Relaxed point defects in V5C2 (C2/m)

Each is one defect in a periodic cell, named by the atoms that it adds and removes. Nearby atoms may have rearranged, and its site needn't be the most stable one. Unless it was free, the lattice is the bulk crystal's, which may come from another functional.

One interstitial He atom (C4HeV10), relaxed in r2SCAN with the lattice free:
15
Lattice="5.1021 0 0.0203 -5.0965 0 -4.6295 7.6532 6.9586 0.0305" pbc="T T T"
C -2.52 1.413 -4.589
C 5.133 5.515 -4.558
V -0.819 1.452 -3.52
V 6.835 5.475 -3.489
V 1.706 2.792 -3.375
V 4.257 4.136 -3.365
V 4.494 6.943 -3.346
He 7.845 6.943 -3.011
C 5.15 2.718 -2.212
C 2.599 4.21 -2.222
V 3.485 2.799 -1.084
V 6.036 4.129 -1.074
V 10.93 6.943 -1.127
V 0.828 1.361 -0.973
V 8.482 5.567 -0.942
